Relaxed structures: Cmcm CaAg(010) on Pm-3m HfRu(110)

4 cells of CaAg(010) on 5 of HfRu(110), with [001] along [1-10]; the film is strained by +1.1% and −3.0% in the plane and +1.2% along its normal. The learned potential PET-MAD placed the film on the substrate, for up to three pairs of terminations. DFT then relaxed up to 6 Å on each side of the interface, with the rest of the substrate held and the rest of the film rigid, and the same atoms of each slab alone.

The interface (24 Ag, 24 Ca, 30 Hf and 30 Ru atoms), relaxed in r2SCAN+rVV10:
108
Lattice="0 4.553 0 -16.0972 0 0 0 0 43.2" pbc="T T F"
Hf -16.092 2.275 7.446
Hf -12.873 2.275 7.446
Hf -9.653 2.275 7.446
Hf -6.434 2.275 7.446
Hf -3.214 2.275 7.446
Ru -14.482 4.545 7.67
Ru -11.262 4.545 7.67
Ru -8.043 4.545 7.67
Ru -4.824 4.545 7.67
Ru -1.604 4.545 7.67
Hf -16.093 4.551 9.738
Hf -12.874 4.551 9.738
Hf -9.655 4.551 9.738
Hf -6.435 4.551 9.738
Hf -3.216 4.551 9.738
Ru -14.487 2.274 9.787
Ru -11.268 2.274 9.787
Ru -8.048 2.274 9.787
Ru -4.829 2.274 9.787
Ru -1.609 2.274 9.787
Ru -14.487 0 12.072
Ru -11.268 0 12.072
Ru -8.049 0 12.072
Ru -4.829 0 12.072
Ru -1.61 0 12.072
Hf -12.878 2.277 12.072
Hf -9.658 2.277 12.072
Hf -6.439 2.277 12.072
Hf -3.219 2.277 12.072
Hf 0 2.277 12.072
Hf -12.879 0 14.338
Hf -9.656 0 14.342
Hf -3.222 0 14.341
Hf 0.001 0 14.338
Ru -14.488 2.277 14.316
Ru -11.259 2.277 14.327
Ru -1.618 2.277 14.327
Hf -6.439 0 14.358
Ru -8.04 2.277 14.352
Ru -4.837 2.277 14.352
Ru -14.487 0.001 16.583
Ru -11.268 0.001 16.591
Ru -8.043 0.001 16.643
Ru -4.835 0.001 16.643
Ru -1.61 0.001 16.591
Hf -16.095 2.277 16.619
Hf -12.88 2.277 16.619
Hf -9.656 2.277 16.637
Hf -3.222 2.277 16.637
Hf -6.439 2.277 16.691
Ru -14.487 2.277 18.689
Ru -11.304 2.277 18.723
Ru -1.574 2.277 18.723
Hf -9.688 0.001 18.901
Hf -3.19 0.001 18.901
Ru -8.08 2.277 18.858
Ru -4.798 2.277 18.858
Hf -16.09 0.001 18.992
Hf -12.884 0.001 18.992
Hf -6.439 0.001 18.98
Ca -14.486 2.277 21.423
Ca -10.419 2.277 21.38
Ca -6.438 2.277 21.442
Ca -2.456 2.277 21.38
Ag -8.312 0 21.53
Ag -4.564 0.001 21.53
Ag -12.434 0.001 22.02
Ag -0.442 0.001 22.02
Ag -8.438 2.277 23.714
Ag -4.438 2.277 23.714
Ag -12.432 2.277 23.799
Ag -0.443 2.277 23.8
Ca -6.438 0.001 24.446
Ca -14.486 0.001 24.498
Ca -10.383 0.001 24.474
Ca -2.492 0.001 24.474
Ca -12.474 2.277 26.937
Ca -8.45 2.277 26.937
Ca -4.425 2.277 26.937
Ca -0.401 2.277 26.937
Ag -14.486 0.001 27.718
Ag -10.462 0.001 27.718
Ag -6.438 0.001 27.718
Ag -2.413 0.001 27.718
Ag -14.487 2.277 29.404
Ag -10.462 2.277 29.404
Ag -6.438 2.277 29.404
Ag -2.414 2.277 29.404
Ca -12.474 0.001 30.184
Ca -8.45 0.001 30.184
Ca -4.426 0.001 30.184
Ca -0.401 0.001 30.184
Ca -14.489 2.277 32.607
Ca -10.464 2.277 32.607
Ca -6.44 2.277 32.607
Ca -2.416 2.277 32.607
Ag -12.473 0.001 33.373
Ag -8.449 0.001 33.373
Ag -4.425 0.001 33.373
Ag -0.4 0.001 33.373
Ag -12.476 2.278 35.029
Ag -8.451 2.278 35.029
Ag -4.427 2.278 35.029
Ag -0.403 2.278 35.029
Ca -14.484 0.001 35.813
Ca -10.46 0.001 35.813
Ca -6.436 0.001 35.813
Ca -2.411 0.001 35.813

The strained slab of Cmcm CaAg(010) alone (24 Ag and 24 Ca atoms), relaxed in r2SCAN+rVV10:
48
Lattice="0 4.553 0 -16.0972 0 0 0 0 28" pbc="T T F"
Ca -14.483 2.276 6.662
Ca -10.459 2.276 6.662
Ca -6.435 2.276 6.662
Ca -2.41 2.276 6.662
Ag -12.472 0 7.464
Ag -8.447 0 7.464
Ag -4.423 0 7.464
Ag -0.399 0 7.464
Ag -12.472 2.276 9.126
Ag -8.447 2.276 9.126
Ag -4.423 2.276 9.126
Ag -0.399 2.276 9.126
Ca -14.484 0 9.94
Ca -10.46 0 9.94
Ca -6.435 0 9.94
Ca -2.411 0 9.94
Ca -12.471 2.277 12.376
Ca -8.447 2.277 12.376
Ca -4.423 2.277 12.376
Ca -0.398 2.277 12.376
Ag -14.483 0.001 13.157
Ag -10.459 0.001 13.157
Ag -6.435 0.001 13.157
Ag -2.41 0.001 13.157
Ag -14.484 2.277 14.843
Ag -10.459 2.277 14.843
Ag -6.435 2.277 14.843
Ag -2.411 2.277 14.843
Ca -12.471 0.001 15.624
Ca -8.447 0.001 15.624
Ca -4.423 0.001 15.624
Ca -0.398 0.001 15.624
Ca -14.486 2.277 18.047
Ca -10.461 2.277 18.047
Ca -6.437 2.277 18.047
Ca -2.413 2.277 18.047
Ag -12.47 0.001 18.813
Ag -8.446 0.001 18.813
Ag -4.422 0.001 18.813
Ag -0.397 0.001 18.813
Ag -12.473 2.279 20.468
Ag -8.448 2.279 20.468
Ag -4.424 2.279 20.468
Ag -0.4 2.279 20.468
Ca -14.481 0.002 21.252
Ca -10.457 0.002 21.252
Ca -6.433 0.002 21.252
Ca -2.408 0.002 21.252
